Relaxed structures from a DFT study of SiMe2(NMe2)2 adsorbed on Si0.5Ge0.5(100)-(2×1), with one H on each dimer atom

They can include metastable forms and reference structures, such as a clean host or a free molecule. Learned potentials proposed many of the starting structures, and made any amorphous part.

A slab (C6Ge28H42N2Si29), relaxed in r2SCAN+rVV10 with the first 32 atoms held:
107
Lattice="11.0667 0 0 0 11.0667 0 0 0 32" pbc="T T F"
H 3.598 0.842 5.015
H 9.121 0.841 5.006
H 4.704 1.916 5.021
H 10.257 1.954 5.036
H 0.807 3.582 5.037
H 6.372 3.599 5.017
H 1.93 4.685 5.029
H 7.483 4.721 5.046
H 9.133 6.326 5.044
H 3.584 6.371 5
H 4.724 7.489 5.036
H 10.237 7.505 5.044
H 0.831 9.102 5.049
H 6.342 9.119 5.042
H 1.928 10.234 5.017
H 7.467 10.225 5.018
Ge 2.767 0 5.959
Ge 8.3 0 5.959
Si 0 2.767 5.959
Ge 5.533 2.767 5.959
Ge 2.767 5.533 5.959
Si 8.3 5.533 5.959
Si 0 8.3 5.959
Si 5.533 8.3 5.959
Si 1.383 1.383 7.343
Ge 6.917 1.383 7.343
Si 4.15 4.15 7.343
Ge 9.683 4.15 7.343
Si 1.383 6.917 7.343
Si 6.917 6.917 7.343
Ge 4.15 9.683 7.343
Ge 9.683 9.683 7.343
Si 2.724 2.808 8.674
Si 0.05 5.513 8.703
Ge 5.533 5.534 8.721
Ge 2.755 8.277 8.742
Si 8.257 8.303 8.688
Si 5.549 11.046 8.714
Ge 11.065 0.045 8.761
Ge 8.332 2.742 8.787
Ge 4.117 1.383 9.982
Ge 9.663 6.899 9.985
Si 1.368 4.13 10.136
Si 6.933 4.165 10.061
Si 1.397 9.701 10.056
Si 9.716 1.399 10.229
Ge 4.163 6.918 10.224
Ge 6.904 9.665 10.169
Ge 5.533 2.774 11.362
Si 8.277 5.546 11.359
Ge 11.054 8.321 11.359
Si 2.77 11.057 11.354
Si 0.037 2.767 11.579
Ge 2.729 5.492 11.62
Si 5.536 8.305 11.645
Ge 8.339 11.059 11.631
Si 1.459 1.289 12.818
Ge 9.632 4.24 12.85
Si 4.079 9.775 12.838
Ge 6.829 1.437 12.928
Ge 4.226 4.072 12.949
Si 6.989 6.841 12.851
Ge 1.288 6.99 12.93
Si 9.781 9.608 12.902
Si 4.997 0.456 14.109
Ge 3.258 2.171 14.147
Si 6.068 5.071 14.111
Si 10.522 6.054 14.131
Ge 8.803 7.788 14.118
Ge 2.259 8.886 14.121
Si 0.505 10.595 14.061
Ge 7.779 3.321 14.156
H 5.357 0.05 15.5
H 5.724 5.477 15.504
H 10.842 5.655 15.533
H 8.398 8.17 15.549
H 0.155 11.008 15.454
H 2.828 2.496 15.587
H 8.185 2.979 15.601
H 3.184 5.234 15.589
H 2.643 8.546 15.568
H 5.186 8.249 15.925
H 2.219 6.547 16.292
C 2.72 5.606 16.518
H 1.955 4.873 16.808
H 6.404 7.392 16.869
C 5.561 8.083 16.94
H 4.803 4.031 17.186
H 5.954 9.032 17.314
H 2.155 10.216 17.309
H 3.914 10.099 17.377
N 3.681 5.786 17.582
C 2.996 9.825 17.897
C 4.268 4.534 18.006
H 0.791 8.28 17.982
N 2.891 8.388 18.039
Si 4.263 7.337 18.065
H 3.492 3.839 18.357
C 1.629 7.989 18.63
H 4.974 4.688 18.821
H 1.597 6.907 18.761
H 2.982 10.343 18.868
H 1.465 8.459 19.61
H 5.976 6.597 19.747
C 5.033 7.148 19.762
H 5.251 8.142 20.163
H 4.361 6.649 20.462

A slab (C6Ge28H42N2Si29), relaxed in r2SCAN+rVV10 with the first 32 atoms held:
107
Lattice="11.0667 0 0 0 11.0667 0 0 0 32" pbc="T T F"
H 3.598 0.842 5.015
H 9.121 0.841 5.006
H 4.704 1.916 5.021
H 10.257 1.954 5.036
H 0.807 3.582 5.037
H 6.372 3.599 5.017
H 1.93 4.685 5.029
H 7.483 4.721 5.046
H 9.133 6.326 5.044
H 3.584 6.371 5
H 4.724 7.489 5.036
H 10.237 7.505 5.044
H 0.831 9.102 5.049
H 6.342 9.119 5.042
H 1.928 10.234 5.017
H 7.467 10.225 5.018
Ge 2.767 0 5.959
Ge 8.3 0 5.959
Si 0 2.767 5.959
Ge 5.533 2.767 5.959
Ge 2.767 5.533 5.959
Si 8.3 5.533 5.959
Si 0 8.3 5.959
Si 5.533 8.3 5.959
Si 1.383 1.383 7.343
Ge 6.917 1.383 7.343
Si 4.15 4.15 7.343
Ge 9.683 4.15 7.343
Si 1.383 6.917 7.343
Si 6.917 6.917 7.343
Ge 4.15 9.683 7.343
Ge 9.683 9.683 7.343
Si 2.725 2.808 8.675
Si 0.052 5.513 8.702
Ge 5.531 5.534 8.722
Ge 2.752 8.278 8.742
Si 8.259 8.304 8.689
Si 5.549 11.048 8.713
Ge 11.063 0.045 8.762
Ge 8.331 2.741 8.786
Ge 4.119 1.385 9.984
Ge 9.67 6.902 9.985
Si 1.369 4.131 10.137
Si 6.931 4.162 10.059
Si 1.395 9.699 10.058
Si 9.714 1.4 10.229
Ge 4.157 6.918 10.223
Ge 6.906 9.669 10.168
Si 8.28 5.546 11.347
Ge 5.534 2.775 11.368
Ge 11.057 8.321 11.372
Si 2.767 11.059 11.351
Si 0.037 2.768 11.577
Ge 2.727 5.493 11.627
Si 5.533 8.308 11.635
Ge 8.339 11.062 11.636
Si 1.46 1.292 12.816
Ge 9.631 4.243 12.842
Si 6.987 6.841 12.828
Si 4.081 9.78 12.832
Ge 6.828 1.438 12.938
Si 9.779 9.612 12.91
Ge 4.228 4.074 12.954
Ge 1.285 6.986 12.952
Si 4.993 0.454 14.114
Ge 3.256 2.173 14.148
Si 6.074 5.082 14.102
Si 10.502 6.055 14.138
Ge 8.785 7.79 14.112
Ge 2.266 8.892 14.127
Si 0.506 10.601 14.067
Ge 7.783 3.329 14.154
H 2.339 4.964 15.44
H 5.341 0.028 15.501
H 5.738 5.503 15.491
H 10.795 5.649 15.542
H 8.353 8.161 15.541
H 0.164 11.016 15.461
H 2.822 2.505 15.583
H 8.201 2.995 15.598
H 2.677 8.591 15.577
H 3.653 5.989 16.06
C 2.692 5.541 16.312
H 5.514 3.074 16.454
H 1.967 6.353 16.469
H 1.116 3.515 17.086
H 7.125 6.439 17.295
H 4.562 2.008 17.485
C 5.221 2.881 17.49
N 2.806 4.721 17.493
H 7.096 4.714 17.664
H 5.095 7.785 17.663
C 1.535 4.149 17.882
H 6.119 2.605 18.048
C 6.748 5.689 18.004
H 0.797 4.937 18.09
N 5.303 5.73 18.067
Si 4.309 4.331 18.247
C 4.806 7.044 18.421
H 3.717 7.034 18.484
H 1.637 3.539 18.779
H 7.215 5.9 18.979
H 5.202 7.391 19.387
C 3.945 3.894 20.031
H 3.427 2.939 20.145
H 3.345 4.663 20.523
H 4.889 3.812 20.576

A slab (C6Ge28H42N2Si29), relaxed in r2SCAN+rVV10 with the first 32 atoms held:
107
Lattice="11.0667 0 0 0 11.0667 0 0 0 32" pbc="T T F"
H 3.598 0.842 5.015
H 9.121 0.841 5.006
H 4.704 1.916 5.021
H 10.257 1.954 5.036
H 0.807 3.582 5.037
H 6.372 3.599 5.017
H 1.93 4.685 5.029
H 7.483 4.721 5.046
H 9.133 6.326 5.044
H 3.584 6.371 5
H 4.724 7.489 5.036
H 10.237 7.505 5.044
H 0.831 9.102 5.049
H 6.342 9.119 5.042
H 1.928 10.234 5.017
H 7.467 10.225 5.018
Ge 2.767 0 5.959
Ge 8.3 0 5.959
Si 0 2.767 5.959
Ge 5.533 2.767 5.959
Ge 2.767 5.533 5.959
Si 8.3 5.533 5.959
Si 0 8.3 5.959
Si 5.533 8.3 5.959
Si 1.383 1.383 7.343
Ge 6.917 1.383 7.343
Si 4.15 4.15 7.343
Ge 9.683 4.15 7.343
Si 1.383 6.917 7.343
Si 6.917 6.917 7.343
Ge 4.15 9.683 7.343
Ge 9.683 9.683 7.343
Si 2.723 2.807 8.674
Si 0.05 5.513 8.703
Ge 5.534 5.533 8.721
Ge 2.752 8.279 8.743
Si 8.258 8.304 8.688
Si 5.549 11.047 8.714
Ge 11.064 0.046 8.761
Ge 8.335 2.738 8.787
Ge 4.116 1.383 9.983
Ge 9.665 6.901 9.985
Si 1.364 4.126 10.135
Si 6.936 4.161 10.058
Si 1.394 9.704 10.059
Si 9.718 1.397 10.233
Ge 4.162 6.919 10.219
Ge 6.907 9.669 10.168
Ge 5.535 2.772 11.36
Si 8.284 5.542 11.353
Ge 11.048 8.327 11.364
Si 2.767 11.06 11.358
Si 0.037 2.764 11.587
Ge 2.727 5.491 11.61
Si 5.538 8.307 11.635
Ge 8.342 11.059 11.639
Si 1.462 1.289 12.833
Si 6.989 6.839 12.832
Si 4.083 9.774 12.833
Ge 6.83 1.441 12.931
Ge 4.224 4.075 12.938
Ge 9.629 4.235 12.855
Ge 1.285 6.986 12.922
Si 9.778 9.607 12.921
Si 4.999 0.452 14.105
Ge 3.271 2.178 14.148
Si 6.059 5.083 14.098
Si 10.523 6.052 14.13
Ge 8.793 7.776 14.117
Ge 2.269 8.872 14.119
Si 0.515 10.586 14.073
Ge 7.765 3.333 14.155
H 5.341 0.028 15.496
H 5.715 5.499 15.491
H 10.866 5.674 15.532
H 8.355 8.119 15.548
H 0.175 10.989 15.467
H 2.876 2.525 15.592
H 8.155 2.998 15.601
H 2.668 8.532 15.566
H 0.292 2.402 15.702
H 8.39 0.394 15.759
H 10.053 3.355 16.431
C 10.976 2.818 16.648
H 9.231 10.196 16.654
C 8.516 11.017 16.752
H 0.651 3.547 17.002
H 7.561 10.576 17.049
H 6.464 1.547 17.154
H 6.321 3.305 17.215
H 1.453 0.697 17.289
N 10.746 1.804 17.653
C 6.688 2.425 17.761
Si 9.177 1.176 18.003
N 8.109 2.536 18.006
C 0.91 1.192 18.108
H 8.184 4.636 18.106
H 1.585 1.949 18.532
H 6.106 2.355 18.692
C 8.45 3.756 18.709
H 0.715 0.448 18.879
H 9.522 3.792 18.907
H 9.835 10.427 19.609
C 9.276 0.298 19.654
H 7.919 3.844 19.668
H 8.263 0.049 19.982
H 9.729 0.926 20.424

A slab (C6Ge28H42N2Si29), relaxed in r2SCAN+rVV10 with the first 32 atoms held:
107
Lattice="11.0667 0 0 0 11.0667 0 0 0 32" pbc="T T F"
H 3.598 0.842 5.015
H 9.121 0.841 5.006
H 4.704 1.916 5.021
H 10.257 1.954 5.036
H 0.807 3.582 5.037
H 6.372 3.599 5.017
H 1.93 4.685 5.029
H 7.483 4.721 5.046
H 9.133 6.326 5.044
H 3.584 6.371 5
H 4.724 7.489 5.036
H 10.237 7.505 5.044
H 0.831 9.102 5.049
H 6.342 9.119 5.042
H 1.928 10.234 5.017
H 7.467 10.225 5.018
Ge 2.767 0 5.959
Ge 8.3 0 5.959
Si 0 2.767 5.959
Ge 5.533 2.767 5.959
Ge 2.767 5.533 5.959
Si 8.3 5.533 5.959
Si 0 8.3 5.959
Si 5.533 8.3 5.959
Si 1.383 1.383 7.343
Ge 6.917 1.383 7.343
Si 4.15 4.15 7.343
Ge 9.683 4.15 7.343
Si 1.383 6.917 7.343
Si 6.917 6.917 7.343
Ge 4.15 9.683 7.343
Ge 9.683 9.683 7.343
Si 2.724 2.808 8.674
Si 0.051 5.513 8.703
Ge 5.532 5.533 8.721
Ge 2.753 8.277 8.742
Si 8.258 8.303 8.687
Si 5.55 11.048 8.715
Ge 11.064 0.045 8.76
Ge 8.332 2.74 8.788
Ge 4.119 1.388 9.984
Ge 9.665 6.901 9.984
Si 1.369 4.129 10.136
Si 6.93 4.162 10.06
Si 1.394 9.7 10.056
Si 9.716 1.398 10.23
Ge 4.159 6.915 10.222
Ge 6.907 9.667 10.168
Si 2.77 11.059 11.348
Ge 5.531 2.779 11.372
Si 8.28 5.542 11.35
Ge 11.051 8.323 11.365
Si 0.039 2.765 11.578
Ge 2.727 5.491 11.625
Si 5.537 8.303 11.633
Ge 8.341 11.058 11.636
Si 1.461 1.287 12.817
Ge 9.634 4.241 12.844
Si 6.99 6.838 12.834
Si 4.083 9.774 12.823
Ge 6.83 1.437 12.932
Ge 1.283 6.989 12.934
Si 9.78 9.608 12.915
Ge 4.223 4.076 12.967
Si 4.998 0.446 14.105
Si 6.077 5.079 14.113
Si 10.516 6.051 14.135
Ge 8.79 7.782 14.118
Ge 2.273 8.882 14.113
Si 0.515 10.592 14.067
Ge 3.26 2.163 14.151
Ge 7.784 3.323 14.155
H 5.352 0.025 15.493
H 2.223 5.188 15.481
H 5.767 5.503 15.51
H 10.839 5.641 15.532
H 8.349 8.152 15.543
H 0.176 11.011 15.462
H 2.827 2.474 15.592
H 8.195 2.986 15.599
H 2.678 8.535 15.551
H 3.253 6.486 16.123
C 2.778 5.537 16.369
H 0.2 8.319 16.397
H 3.568 4.796 16.558
H 0.697 4.005 17.096
H 3.507 10.079 17.296
H 10.225 7.341 17.425
C 0.004 8.033 17.434
N 1.924 5.677 17.525
H 1.769 9.976 17.58
H 4.919 8.107 17.71
C 1.32 4.417 17.904
N 2.843 8.227 18.035
H 10.753 8.928 17.976
C 2.741 9.671 17.968
H 2.091 3.667 18.132
Si 1.476 7.189 18.227
C 4.164 7.789 18.442
H 4.199 6.701 18.512
H 0.693 4.533 18.787
H 2.883 10.146 18.951
H 4.455 8.206 19.417
C 1.025 6.865 20.016
H 0.078 6.331 20.13
H 1.798 6.293 20.535
H 0.914 7.821 20.535
